Relaxed structures: I-42m Cu2ZnGeS4(001) on Ia-3 Mg3P2(100)

5 cells of Cu2ZnGeS4(001) on 1 of Mg3P2(100), with [2-10] along [001]; the film is strained by +1.7% and +1.7% in the plane and −2.1% along its normal. The learned potential PET-MAD placed the film on the substrate, for up to three pairs of terminations. DFT then relaxed up to 6 Å on each side of the interface, with the rest of the substrate held and the rest of the film rigid, and the same atoms of each slab alone.

The interface (50 Cu, 25 Ge, 96 Mg, 64 P, 100 S and 25 Zn atoms), relaxed in r2SCAN+rVV10:
360
Lattice="11.9685 0 0 0 11.9685 0 0 0 64" pbc="T T F"
Mg 1.861 1.652 6.688
P 5.599 8.799 7.505
P 0.471 3.214 7.715
P 3.031 0.06 7.993
P 9.016 6.013 8.187
Mg 7.503 7.924 8.71
Mg 10.522 4.228 8.904
Mg 4.977 10.549 9.028
Mg 4.502 7.607 9.246
Mg 1.645 10.447 9.317
Mg 4.384 1.594 9.383
Mg 1.698 4.499 9.38
Mg 1.214 1.517 9.536
Mg 7.689 4.771 9.831
Mg 10.264 7.271 9.874
Mg 8.964 11.964 10.254
P 6.162 0.335 10.618
P 9.136 2.764 10.642
P 8.841 9.238 10.666
P 11.813 11.644 10.65
P 0.042 5.723 10.815
P 5.932 6.205 10.833
P 3.017 9.046 10.809
P 2.973 2.937 10.912
Mg 1.4 7.463 12.008
Mg 10.773 1.429 12.126
Mg 4.613 4.533 12.066
Mg 7.146 10.529 12.104
Mg 7.476 1.851 12.343
Mg 10.223 4.532 12.287
Mg 7.703 7.422 12.259
Mg 4.364 1.274 12.386
Mg 4.544 7.705 12.428
Mg 10.488 10.141 12.374
Mg 1.676 10.64 12.356
Mg 1.427 4.291 12.502
P 8.976 0 13.498
P 2.992 5.984 13.498
P 5.702 2.992 13.781
P 11.686 2.992 13.781
P 0.283 8.976 13.781
P 6.267 8.976 13.781
P 2.992 0 14.063
P 8.976 5.984 14.063
Mg 1.438 1.75 15.141
Mg 7.422 4.234 15.141
Mg 10.531 7.735 15.141
Mg 4.546 10.218 15.141
Mg 10.218 1.361 15.219
Mg 4.234 4.624 15.219
Mg 1.75 7.345 15.219
Mg 7.735 10.608 15.219
Mg 4.624 1.438 15.531
Mg 10.608 4.546 15.531
Mg 7.345 7.422 15.531
Mg 1.361 10.531 15.531
P 0 0.283 16.773
P 2.992 2.992 16.773
P 8.976 2.992 16.773
P 5.984 5.702 16.773
P 0 6.267 16.773
P 2.992 8.976 16.773
P 8.976 8.976 16.773
P 5.984 11.686 16.773
Mg 7.345 1.438 18.015
Mg 1.361 4.546 18.015
Mg 4.624 7.422 18.015
Mg 10.608 10.531 18.015
Mg 1.75 1.361 18.327
Mg 7.735 4.624 18.327
Mg 10.218 7.345 18.327
Mg 4.234 10.608 18.327
Mg 10.531 1.75 18.404
Mg 4.546 4.234 18.404
Mg 1.438 7.735 18.404
Mg 7.422 10.218 18.404
P 8.976 0 19.483
P 2.992 5.984 19.483
P 0.283 2.992 19.765
P 6.267 2.992 19.765
P 5.702 8.976 19.765
P 11.686 8.976 19.765
P 2.992 0 20.048
P 8.976 5.984 20.048
Mg 4.546 1.75 21.126
Mg 10.531 4.234 21.126
Mg 7.422 7.735 21.126
Mg 1.438 10.218 21.126
Mg 7.735 1.361 21.203
Mg 1.75 4.624 21.203
Mg 4.234 7.345 21.203
Mg 10.218 10.608 21.203
Mg 1.361 1.438 21.515
Mg 7.345 4.546 21.515
Mg 10.608 7.422 21.515
Mg 4.624 10.531 21.515
P 5.984 0.283 22.757
P 2.992 2.992 22.757
P 8.976 2.992 22.757
P 0 5.702 22.757
P 5.984 6.267 22.757
P 2.992 8.976 22.757
P 8.976 8.976 22.757
P 0 11.686 22.757
Mg 10.608 1.438 23.999
Mg 4.624 4.546 23.999
Mg 1.361 7.422 23.999
Mg 7.345 10.531 23.999
Mg 4.234 1.361 24.311
Mg 10.218 4.624 24.311
Mg 7.735 7.345 24.311
Mg 1.75 10.608 24.311
Mg 7.422 1.75 24.389
Mg 1.438 4.234 24.389
Mg 4.546 7.735 24.389
Mg 10.531 10.218 24.389
P 8.976 0 25.467
P 2.992 5.984 25.467
P 5.702 2.992 25.749
P 11.686 2.992 25.749
P 0.283 8.976 25.749
P 6.267 8.976 25.749
P 2.992 0 26.032
P 8.976 5.984 26.032
Mg 10.547 7.683 27.03
Mg 7.431 4.231 27.094
Mg 4.497 10.204 27.112
Mg 10.248 1.34 27.212
Mg 4.22 4.601 27.199
Mg 1.785 7.381 27.204
Mg 7.696 10.631 27.19
Mg 1.47 1.792 27.255
Mg 7.352 7.417 27.405
Mg 4.609 1.416 27.462
Mg 10.61 4.51 27.477
Mg 1.337 10.606 27.561
P 6.045 5.774 28.666
P 0.056 6.162 28.712
P 8.932 8.89 28.701
P 0.003 0.392 28.816
P 3.139 2.935 28.777
P 2.977 9.011 28.815
P 5.885 11.66 28.758
P 8.976 3.045 28.852
Mg 1.764 4.659 29.788
Mg 10.54 10.586 29.756
Mg 7.241 1.407 29.972
Mg 4.745 7.467 30.03
Mg 10.444 7.484 30.078
Mg 7.827 4.894 30.171
Mg 4.756 4.183 30.298
Mg 7.24 10.06 30.3
Mg 10.403 1.57 30.408
Mg 4.295 10.467 30.413
Mg 1.587 7.65 30.507
P 8.808 11.813 31.218
P 3.23 5.964 31.322
P 11.71 9.004 31.509
P 6.831 3.384 31.794
Cu 5.684 8.999 32.196
Cu 8.078 1.601 32.547
Mg 9.633 10.015 32.656
Cu 1.112 10.368 32.704
Cu 10.748 7.277 32.75
Cu 3.443 4.431 32.895
S 5.575 4.123 33.452
S 9.017 5.965 33.476
S 2.862 11.565 33.48
S 10.095 2.147 33.645
S 3.984 8.28 33.589
S 1.626 3.39 33.661
S 7.559 9.21 33.686
S 6.35 0.727 33.762
S 0.738 6.916 33.828
S 11.323 10.706 34.158
Zn 2.287 1.502 34.875
Zn 9.525 4.041 34.861
Ge 5.964 2.496 35.006
Ge 1.11 5.095 35.022
Ge 8.295 7.493 34.96
Ge 3.512 9.968 34.958
Zn 4.556 6.67 35.082
Zn 7.101 11.062 35.145
Ge 10.645 0.576 35.171
Zn 11.953 8.627 35.223
S 4.141 2.124 36.282
S 7.676 3.335 36.255
S 11.318 4.584 36.338
S 2.901 5.646 36.342
S 6.555 6.868 36.274
S 0.506 1.027 36.401
S 9.953 8.114 36.38
S 1.852 9.38 36.411
S 5.204 10.47 36.39
S 8.919 11.799 36.434
Cu 4.706 0.355 37.618
Cu 8.269 1.639 37.635
Cu 11.869 2.818 37.643
Cu 3.538 3.866 37.619
Cu 7.109 5.084 37.611
Cu 10.69 6.35 37.614
Cu 2.341 7.48 37.59
Cu 5.923 8.652 37.584
Cu 9.49 9.958 37.626
Cu 1.106 11.17 37.613
S 6.525 0.892 38.886
S 10.072 2.212 38.883
S 1.737 3.286 38.886
S 5.285 4.606 38.883
S 8.918 5.68 38.886
S 0.497 6.999 38.883
S 4.131 8.073 38.886
S 7.678 9.393 38.883
S 11.312 10.467 38.886
S 2.891 11.787 38.883
Zn 10.693 0.356 40.208
Ge 2.317 1.552 40.208
Zn 5.906 2.75 40.208
Ge 9.498 3.945 40.208
Zn 1.118 5.144 40.208
Ge 4.71 6.339 40.208
Zn 8.299 7.537 40.208
Ge 11.891 8.733 40.208
Zn 3.512 9.931 40.208
Ge 7.104 11.127 40.208
S 0.583 0.976 41.532
S 4.051 2.13 41.532
S 7.764 3.37 41.532
S 11.232 4.524 41.532
S 2.976 5.763 41.532
S 6.445 6.917 41.532
S 10.158 8.157 41.532
S 1.657 9.311 41.532
S 5.37 10.551 41.532
S 8.838 11.705 41.532
Cu 4.707 0.354 42.796
Cu 8.298 1.551 42.796
Cu 11.888 2.747 42.796
Cu 3.511 3.945 42.796
Cu 7.101 5.141 42.796
Cu 10.692 6.338 42.796
Cu 2.314 7.535 42.796
Cu 5.904 8.732 42.796
Cu 9.495 9.928 42.796
Cu 1.117 11.126 42.796
S 6.481 1.015 44.061
S 10.115 2.089 44.064
S 1.694 3.409 44.061
S 5.328 4.483 44.064
S 8.875 5.802 44.061
S 0.54 6.877 44.064
S 4.088 8.196 44.061
S 7.721 9.27 44.064
S 11.269 10.59 44.061
S 2.934 11.664 44.064
Ge 10.695 0.355 45.386
Zn 2.315 1.553 45.386
Ge 5.907 2.749 45.386
Zn 9.496 3.947 45.386
Ge 1.12 5.142 45.386
Zn 4.709 6.34 45.386
Ge 8.301 7.536 45.386
Zn 11.89 8.734 45.386
Ge 3.513 9.93 45.386
Zn 7.103 11.128 45.386
S 0.46 0.933 46.71
S 4.173 2.173 46.71
S 7.642 3.327 46.71
S 11.354 4.567 46.71
S 2.854 5.72 46.71
S 6.567 6.96 46.71
S 10.035 8.114 46.71
S 1.78 9.354 46.71
S 5.248 10.508 46.71
S 8.961 11.748 46.71
Cu 4.708 0.354 47.974
Cu 8.298 1.55 47.975
Cu 11.889 2.748 47.974
Cu 3.51 3.944 47.975
Cu 7.101 5.141 47.974
Cu 10.691 6.338 47.975
Cu 2.314 7.535 47.974
Cu 5.904 8.732 47.975
Cu 9.495 9.929 47.974
Cu 1.117 11.125 47.975
S 6.525 0.892 49.242
S 10.072 2.212 49.24
S 1.737 3.286 49.242
S 5.285 4.606 49.24
S 8.918 5.68 49.242
S 0.497 6.999 49.24
S 4.131 8.073 49.242
S 7.678 9.393 49.24
S 11.312 10.467 49.242
S 2.891 11.787 49.24
Zn 10.693 0.356 50.564
Ge 2.317 1.552 50.564
Zn 5.906 2.75 50.564
Ge 9.498 3.945 50.564
Zn 1.118 5.144 50.564
Ge 4.71 6.339 50.564
Zn 8.299 7.537 50.564
Ge 11.891 8.733 50.564
Zn 3.512 9.931 50.564
Ge 7.104 11.127 50.564
S 0.583 0.976 51.888
S 4.051 2.13 51.888
S 7.764 3.37 51.888
S 11.232 4.524 51.888
S 2.976 5.763 51.888
S 6.445 6.917 51.888
S 10.158 8.157 51.888
S 1.657 9.311 51.888
S 5.37 10.551 51.888
S 8.838 11.705 51.888
Cu 8.299 1.55 53.145
Cu 3.512 3.943 53.145
Cu 10.693 6.337 53.145
Cu 5.905 8.731 53.145
Cu 1.118 11.124 53.145
Cu 4.707 0.355 53.172
Cu 11.888 2.749 53.172
Cu 7.101 5.143 53.172
Cu 2.314 7.536 53.172
Cu 9.495 9.93 53.172
S 6.498 1.011 54.416
S 10.103 2.088 54.418
S 1.71 3.404 54.416
S 5.315 4.482 54.418
S 8.891 5.798 54.416
S 0.528 6.876 54.418
S 4.104 8.192 54.416
S 7.709 9.269 54.418
S 11.285 10.585 54.416
S 2.921 11.663 54.418
Ge 10.691 0.351 55.753
Zn 2.312 1.55 55.794
Ge 5.904 2.745 55.753
Zn 9.493 3.944 55.794
Ge 1.116 5.139 55.753
Zn 4.706 6.338 55.794
Ge 8.298 7.532 55.753
Zn 11.887 8.731 55.794
Ge 3.51 9.926 55.753
Zn 7.1 11.125 55.794
S 0.368 1.105 57.109
S 4.26 1.991 57.108
S 7.549 3.499 57.109
S 11.441 4.384 57.108
S 2.762 5.892 57.109
S 6.653 6.778 57.108
S 9.943 8.286 57.109
S 1.866 9.172 57.108
S 5.155 10.68 57.109
S 9.047 11.565 57.108
Cu 8.296 1.547 57.34
Cu 3.508 3.941 57.34
Cu 10.69 6.334 57.34
Cu 5.902 8.728 57.34
Cu 1.115 11.122 57.34

The strained slab of I-42m Cu2ZnGeS4(001) alone (50 Cu, 25 Ge, 100 S and 25 Zn atoms), relaxed in r2SCAN+rVV10:
200
Lattice="11.9685 0 0 0 11.9685 0 0 0 38.4" pbc="T T F"
Cu 8.303 1.548 7.222
Cu 3.515 3.941 7.224
Cu 10.696 6.335 7.225
Cu 5.909 8.73 7.223
Cu 1.121 11.123 7.223
S 6.292 0.973 7.468
S 10.314 2.122 7.468
S 1.504 3.367 7.47
S 5.526 4.515 7.47
S 8.685 5.76 7.471
S 0.738 6.909 7.469
S 3.898 8.155 7.469
S 7.92 9.304 7.469
S 11.079 10.548 7.469
S 3.132 11.697 7.467
Ge 10.696 0.351 8.832
Zn 2.319 1.547 8.798
Ge 5.909 2.744 8.832
Zn 9.5 3.94 8.799
Ge 1.122 5.138 8.832
Zn 4.713 6.336 8.798
Ge 8.302 7.533 8.833
Zn 11.894 8.729 8.798
Ge 3.515 9.926 8.832
Zn 7.106 11.123 8.798
S 0.468 0.922 10.167
S 4.168 2.175 10.167
S 7.649 3.316 10.167
S 11.35 4.569 10.168
S 2.863 5.71 10.167
S 6.562 6.962 10.168
S 10.043 8.103 10.167
S 1.775 9.356 10.167
S 5.256 10.497 10.166
S 8.956 11.75 10.168
Cu 4.713 0.352 11.423
Cu 8.302 1.548 11.434
Cu 11.895 2.745 11.423
Cu 3.514 3.942 11.434
Cu 7.107 5.139 11.423
Cu 10.696 6.336 11.434
Cu 2.32 7.533 11.423
Cu 5.908 8.73 11.434
Cu 9.501 9.926 11.423
Cu 1.121 11.123 11.433
S 6.529 0.892 12.697
S 10.076 2.211 12.695
S 1.741 3.285 12.697
S 5.289 4.605 12.695
S 8.922 5.679 12.697
S 0.501 6.998 12.695
S 4.135 8.073 12.697
S 7.682 9.392 12.695
S 11.316 10.466 12.697
S 2.895 11.786 12.695
Zn 10.697 0.355 14.019
Ge 2.321 1.551 14.019
Zn 5.91 2.749 14.019
Ge 9.502 3.945 14.019
Zn 1.122 5.143 14.019
Ge 4.714 6.338 14.019
Zn 8.303 7.537 14.019
Ge 11.895 8.732 14.019
Zn 3.516 9.93 14.019
Ge 7.108 11.126 14.019
S 0.587 0.975 15.343
S 4.055 2.129 15.343
S 7.768 3.369 15.343
S 11.236 4.523 15.343
S 2.98 5.763 15.343
S 6.449 6.917 15.343
S 10.161 8.156 15.343
S 1.661 9.31 15.343
S 5.374 10.55 15.343
S 8.842 11.704 15.343
Cu 4.711 0.353 16.608
Cu 8.302 1.55 16.607
Cu 11.892 2.747 16.608
Cu 3.515 3.944 16.607
Cu 7.105 5.14 16.608
Cu 10.696 6.338 16.607
Cu 2.318 7.534 16.608
Cu 5.908 8.731 16.607
Cu 9.499 9.928 16.608
Cu 1.121 11.125 16.607
S 6.485 1.014 17.873
S 10.119 2.088 17.876
S 1.698 3.408 17.873
S 5.332 4.482 17.876
S 8.879 5.802 17.873
S 0.544 6.876 17.876
S 4.092 8.195 17.873
S 7.725 9.27 17.876
S 11.273 10.589 17.873
S 2.938 11.663 17.876
Ge 10.699 0.354 19.198
Zn 2.319 1.552 19.197
Ge 5.911 2.748 19.198
Zn 9.5 3.946 19.197
Ge 1.124 5.142 19.198
Zn 4.713 6.34 19.197
Ge 8.305 7.535 19.198
Zn 11.894 8.733 19.197
Ge 3.517 9.929 19.198
Zn 7.107 11.127 19.197
S 0.465 0.932 20.521
S 4.177 2.172 20.521
S 7.646 3.326 20.521
S 11.358 4.566 20.521
S 2.858 5.72 20.521
S 6.571 6.96 20.521
S 10.039 8.113 20.521
S 1.783 9.353 20.521
S 5.252 10.507 20.521
S 8.965 11.747 20.521
Cu 4.712 0.353 21.786
Cu 8.302 1.55 21.786
Cu 11.893 2.747 21.786
Cu 3.514 3.943 21.786
Cu 7.105 5.141 21.786
Cu 10.695 6.337 21.786
Cu 2.318 7.534 21.786
Cu 5.908 8.731 21.786
Cu 9.499 9.928 21.786
Cu 1.121 11.125 21.786
S 6.529 0.892 23.054
S 10.076 2.211 23.051
S 1.741 3.285 23.054
S 5.289 4.605 23.051
S 8.922 5.679 23.054
S 0.501 6.998 23.051
S 4.135 8.073 23.054
S 7.682 9.392 23.051
S 11.316 10.466 23.054
S 2.895 11.786 23.051
Zn 10.697 0.355 24.376
Ge 2.321 1.551 24.376
Zn 5.91 2.749 24.376
Ge 9.502 3.945 24.376
Zn 1.122 5.143 24.376
Ge 4.714 6.338 24.376
Zn 8.303 7.537 24.376
Ge 11.895 8.732 24.376
Zn 3.516 9.93 24.376
Ge 7.108 11.126 24.376
S 0.587 0.975 25.7
S 4.055 2.129 25.7
S 7.768 3.369 25.7
S 11.236 4.523 25.7
S 2.98 5.763 25.7
S 6.449 6.917 25.7
S 10.161 8.156 25.7
S 1.661 9.31 25.7
S 5.374 10.55 25.7
S 8.842 11.704 25.7
Cu 4.711 0.355 26.983
Cu 8.303 1.549 26.957
Cu 11.892 2.748 26.983
Cu 3.516 3.942 26.957
Cu 7.105 5.142 26.983
Cu 10.697 6.336 26.957
Cu 2.318 7.536 26.983
Cu 5.909 8.73 26.957
Cu 9.499 9.929 26.983
Cu 1.122 11.124 26.957
S 6.502 1.01 28.227
S 10.107 2.088 28.229
S 1.714 3.404 28.227
S 5.319 4.481 28.229
S 8.895 5.797 28.227
S 0.532 6.875 28.229
S 4.108 8.191 28.227
S 7.713 9.269 28.229
S 11.289 10.585 28.227
S 2.925 11.662 28.229
Ge 10.695 0.351 29.564
Zn 2.316 1.55 29.605
Ge 5.908 2.744 29.564
Zn 9.497 3.943 29.605
Ge 1.121 5.138 29.564
Zn 4.71 6.337 29.605
Ge 8.302 7.532 29.564
Zn 11.891 8.731 29.605
Ge 3.514 9.925 29.564
Zn 7.104 11.124 29.605
S 0.372 1.104 30.92
S 4.264 1.99 30.919
S 7.553 3.498 30.92
S 11.445 4.384 30.919
S 2.766 5.892 30.92
S 6.657 6.777 30.919
S 9.947 8.285 30.92
S 1.87 9.171 30.919
S 5.159 10.679 30.92
S 9.051 11.565 30.919
Cu 8.3 1.546 31.151
Cu 3.512 3.94 31.151
Cu 10.694 6.334 31.151
Cu 5.906 8.727 31.151
Cu 1.119 11.121 31.151

The interface (50 Cu, 25 Ge, 96 Mg, 64 P, 100 S and 25 Zn atoms), relaxed in r2SCAN+rVV10:
360
Lattice="11.9685 0 0 0 11.9685 0 0 0 64.8" pbc="T T F"
Mg 1.485 1.611 6.62
Mg 4.47 10.342 6.617
P 2.983 11.966 7.495
P 0.35 3.331 7.636
P 5.632 8.647 7.646
P 8.976 5.99 8.002
Mg 10.392 4.217 8.889
Mg 7.565 7.767 8.885
Mg 4.261 1.356 9.247
Mg 1.698 4.597 9.234
Mg 4.291 7.371 9.241
Mg 1.712 10.609 9.247
Mg 0.852 1.823 9.681
Mg 7.656 4.766 9.708
Mg 10.297 7.209 9.709
Mg 5.124 10.152 9.688
P 5.912 0.278 10.686
P 2.979 2.977 10.672
P 9.076 2.985 10.691
P 0.076 5.738 10.717
P 5.911 6.229 10.722
P 3 8.988 10.671
P 8.88 8.987 10.692
P 0.073 11.697 10.688
Mg 10.562 1.402 11.959
Mg 4.61 4.517 11.966
Mg 1.372 7.45 11.967
Mg 7.386 10.569 11.958
Mg 7.442 1.782 12.159
Mg 10.22 4.593 12.236
Mg 7.734 7.379 12.238
Mg 10.511 10.192 12.162
Mg 4.261 1.326 12.307
Mg 1.722 10.645 12.307
Mg 1.426 4.266 12.39
Mg 4.558 7.702 12.39
P 8.976 0 13.409
P 2.992 5.984 13.409
P 5.702 2.992 13.691
P 11.686 2.992 13.691
P 0.283 8.976 13.691
P 6.267 8.976 13.691
P 2.992 0 13.974
P 8.976 5.984 13.974
Mg 10.218 1.361 15.129
Mg 1.438 1.75 15.052
Mg 7.422 4.234 15.052
Mg 4.234 4.624 15.129
Mg 1.75 7.345 15.129
Mg 10.531 7.735 15.052
Mg 4.546 10.218 15.052
Mg 7.735 10.608 15.129
Mg 4.624 1.438 15.442
Mg 10.608 4.546 15.442
Mg 7.345 7.422 15.442
Mg 1.361 10.531 15.442
P 0 0.283 16.683
P 2.992 2.992 16.683
P 8.976 2.992 16.683
P 5.984 5.702 16.683
P 0 6.267 16.683
P 2.992 8.976 16.683
P 8.976 8.976 16.683
P 5.984 11.686 16.683
Mg 7.345 1.438 17.925
Mg 1.361 4.546 17.925
Mg 4.624 7.422 17.925
Mg 10.608 10.531 17.925
Mg 1.75 1.361 18.238
Mg 7.735 4.624 18.238
Mg 10.218 7.345 18.238
Mg 4.234 10.608 18.238
Mg 10.531 1.75 18.315
Mg 4.546 4.234 18.315
Mg 1.438 7.735 18.315
Mg 7.422 10.218 18.315
P 8.976 0 19.393
P 2.992 5.984 19.393
P 0.283 2.992 19.676
P 6.267 2.992 19.676
P 5.702 8.976 19.676
P 11.686 8.976 19.676
P 2.992 0 19.958
P 8.976 5.984 19.958
Mg 4.546 1.75 21.036
Mg 10.531 4.234 21.036
Mg 7.422 7.735 21.036
Mg 1.438 10.218 21.036
Mg 7.735 1.361 21.113
Mg 1.75 4.624 21.113
Mg 4.234 7.345 21.113
Mg 10.218 10.608 21.113
Mg 1.361 1.438 21.426
Mg 7.345 4.546 21.426
Mg 10.608 7.422 21.426
Mg 4.624 10.531 21.426
P 5.984 0.283 22.668
P 2.992 2.992 22.668
P 8.976 2.992 22.668
P 0 5.702 22.668
P 5.984 6.267 22.668
P 2.992 8.976 22.668
P 8.976 8.976 22.668
P 0 11.686 22.668
Mg 10.608 1.438 23.91
Mg 4.624 4.546 23.91
Mg 1.361 7.422 23.91
Mg 7.345 10.531 23.91
Mg 4.234 1.361 24.222
Mg 10.218 4.624 24.222
Mg 7.735 7.345 24.222
Mg 1.75 10.608 24.222
Mg 7.422 1.75 24.299
Mg 1.438 4.234 24.299
Mg 4.546 7.735 24.299
Mg 10.531 10.218 24.299
P 8.976 0 25.377
P 2.992 5.984 25.377
P 5.702 2.992 25.66
P 11.686 2.992 25.66
P 0.283 8.976 25.66
P 6.267 8.976 25.66
P 2.992 0 25.942
P 8.976 5.984 25.942
Mg 7.427 4.248 26.983
Mg 10.526 7.72 26.983
Mg 10.241 1.344 27.055
Mg 1.445 1.753 27.132
Mg 4.216 4.588 27.112
Mg 1.767 7.379 27.112
Mg 4.541 10.215 27.133
Mg 7.713 10.623 27.056
Mg 4.594 1.418 27.442
Mg 10.647 4.571 27.359
Mg 7.305 7.397 27.359
Mg 1.392 10.549 27.444
P 3.016 2.99 28.649
P 2.972 8.974 28.648
P 11.916 0.288 28.651
P 9.048 3.088 28.685
P 6.039 5.691 28.683
P 11.913 6.276 28.684
P 8.906 8.878 28.687
P 6.039 11.681 28.652
Mg 1.621 4.736 29.631
Mg 4.363 7.226 29.634
Mg 7.344 1.49 29.755
Mg 10.61 10.478 29.752
Mg 10.45 1.597 30.084
Mg 7.504 10.37 30.084
Mg 7.568 4.448 30.195
Mg 10.388 7.521 30.198
Mg 4.433 4.112 30.412
Mg 1.554 7.85 30.408
P 2.99 5.98 31.294
P 8.979 11.966 31.373
P 6.258 2.922 31.611
P 11.705 9.05 31.605
Mg 7.137 0.956 32.765
Mg 10.83 11.015 32.761
Cu 7.335 3.673 33.398
Cu 10.644 8.294 33.399
Cu 3.004 5.983 33.49
Cu 0.583 1.195 34.31
Cu 5.434 10.771 34.311
S 4.948 0.84 34.51
S 0.091 3.236 34.485
S 3.599 4.095 34.516
S 7.244 5.563 34.517
S 10.747 6.405 34.519
S 2.426 7.874 34.518
S 5.932 8.731 34.485
S 1.073 11.127 34.507
S 8.332 1.902 34.706
S 9.657 10.066 34.71
Zn 5.417 4.824 35.8
Ge 8.995 5.983 35.841
Zn 0.607 7.142 35.8
Zn 3.009 11.966 35.833
Zn 10.33 2.474 35.907
Ge 1.894 3.669 35.85
Ge 4.131 8.298 35.853
Zn 7.66 9.492 35.909
Ge 6.628 1.291 36.021
Ge 11.364 10.676 36.021
S 10.818 0.53 37.232
S 2.384 1.84 37.16
S 9.573 4.257 37.227
S 1.242 5.338 37.219
S 4.783 6.627 37.22
S 8.421 7.709 37.228
S 3.641 10.126 37.162
S 7.177 11.437 37.233
S 5.991 2.999 37.282
S 0.035 8.968 37.281
Cu 0.636 1.204 38.48
Cu 4.162 2.377 38.485
Cu 7.811 3.6 38.494
Cu 11.398 4.79 38.479
Cu 3.012 5.983 38.482
Cu 6.597 7.174 38.479
Cu 10.183 8.367 38.494
Cu 1.864 9.587 38.486
Cu 5.39 10.765 38.48
Cu 8.998 11.966 38.495
S 4.747 0.576 39.758
S 8.46 1.816 39.756
S 11.928 2.969 39.758
S 3.672 4.209 39.756
S 7.14 5.363 39.758
S 10.854 6.603 39.756
S 2.353 7.757 39.758
S 6.066 8.997 39.756
S 9.534 10.15 39.758
S 1.279 11.39 39.756
Zn 6.604 1.194 41.08
Ge 10.194 2.39 41.08
Zn 1.817 3.588 41.08
Ge 5.406 4.783 41.08
Zn 8.998 5.982 41.08
Ge 0.619 7.177 41.08
Zn 4.211 8.375 41.08
Ge 7.8 9.571 41.08
Zn 11.392 10.769 41.08
Ge 3.012 11.965 41.08
S 10.772 0.655 42.404
S 2.437 1.73 42.404
S 5.984 3.049 42.404
S 9.618 4.124 42.404
S 1.197 5.443 42.404
S 4.83 6.517 42.404
S 8.378 7.837 42.404
S 0.043 8.911 42.404
S 3.591 10.23 42.404
S 7.224 11.305 42.404
Cu 8.995 -0.001 43.669
Cu 0.618 1.196 43.668
Cu 4.208 2.393 43.669
Cu 7.799 3.589 43.668
Cu 11.389 4.787 43.669
Cu 3.011 5.983 43.668
Cu 6.602 7.18 43.669
Cu 10.193 8.377 43.668
Cu 1.814 9.574 43.669
Cu 5.405 10.771 43.668
S 4.869 0.619 44.934
S 8.337 1.772 44.937
S 0.082 3.012 44.934
S 3.55 4.166 44.937
S 7.263 5.406 44.934
S 10.731 6.56 44.937
S 2.476 7.8 44.934
S 5.944 8.953 44.937
S 9.657 10.194 44.934
S 1.156 11.347 44.937
Ge 6.603 1.193 46.258
Zn 10.195 2.391 46.258
Ge 1.816 3.587 46.258
Zn 5.407 4.785 46.258
Ge 8.997 5.98 46.258
Zn 0.62 7.179 46.258
Ge 4.209 8.374 46.258
Zn 7.801 9.572 46.258
Ge 11.39 10.768 46.258
Zn 3.014 11.966 46.258
S 10.815 0.533 47.582
S 2.394 1.852 47.582
S 6.027 2.927 47.582
S 9.575 4.246 47.582
S 1.24 5.321 47.582
S 4.787 6.64 47.582
S 8.421 7.714 47.582
S 0 9.033 47.582
S 3.634 10.108 47.582
S 7.181 11.427 47.582
Cu 8.996 -0.001 48.847
Cu 0.618 1.196 48.847
Cu 4.208 2.393 48.847
Cu 7.799 3.59 48.847
Cu 11.389 4.786 48.847
Cu 3.011 5.983 48.847
Cu 6.602 7.18 48.847
Cu 10.192 8.377 48.847
Cu 1.815 9.574 48.847
Cu 5.405 10.771 48.847
S 4.747 0.576 50.115
S 8.46 1.816 50.112
S 11.928 2.969 50.115
S 3.672 4.209 50.112
S 7.14 5.363 50.115
S 10.854 6.603 50.112
S 2.353 7.757 50.115
S 6.066 8.997 50.112
S 9.534 10.15 50.115
S 1.279 11.39 50.112
Zn 6.604 1.194 51.437
Ge 10.194 2.39 51.437
Zn 1.817 3.588 51.437
Ge 5.406 4.783 51.437
Zn 8.998 5.982 51.437
Ge 0.619 7.177 51.437
Zn 4.211 8.375 51.437
Ge 7.8 9.571 51.437
Zn 11.392 10.769 51.437
Ge 3.012 11.965 51.437
S 10.772 0.655 52.761
S 2.437 1.73 52.761
S 5.984 3.049 52.761
S 9.618 4.124 52.761
S 1.197 5.443 52.761
S 4.83 6.517 52.761
S 8.378 7.837 52.761
S 0.043 8.911 52.761
S 3.591 10.23 52.761
S 7.224 11.305 52.761
Cu 8.997 -0.001 54.044
Cu 0.617 1.195 54.018
Cu 4.21 2.393 54.044
Cu 7.798 3.589 54.018
Cu 11.391 4.787 54.044
Cu 3.01 5.982 54.018
Cu 6.603 7.18 54.044
Cu 10.191 8.376 54.018
Cu 1.816 9.574 54.044
Cu 5.404 10.77 54.018
S 4.865 0.602 55.288
S 8.336 1.785 55.29
S 0.078 2.996 55.288
S 3.549 4.179 55.29
S 7.259 5.39 55.288
S 10.73 6.572 55.29
S 2.471 7.784 55.288
S 5.943 8.966 55.29
S 9.652 10.177 55.288
S 1.155 11.36 55.29
Ge 6.599 1.196 56.625
Ge 1.812 3.59 56.625
Ge 8.993 5.984 56.625
Ge 4.206 8.377 56.625
Ge 11.387 10.771 56.625
Zn 3.011 0 56.666
Zn 10.192 2.394 56.666
Zn 5.405 4.788 56.666
Zn 0.617 7.182 56.666
Zn 7.798 9.575 56.666
S 10.632 0.447 57.98
S 2.566 1.945 57.981
S 5.845 2.841 57.98
S 9.747 4.338 57.981
S 1.058 5.234 57.98
S 4.959 6.732 57.981
S 8.239 7.628 57.98
S 0.172 9.126 57.981
S 3.451 10.022 57.98
S 7.353 11.519 57.981
Cu 0.614 1.198 58.212
Cu 7.795 3.592 58.212
Cu 3.008 5.985 58.212
Cu 10.189 8.379 58.212
Cu 5.401 10.773 58.212
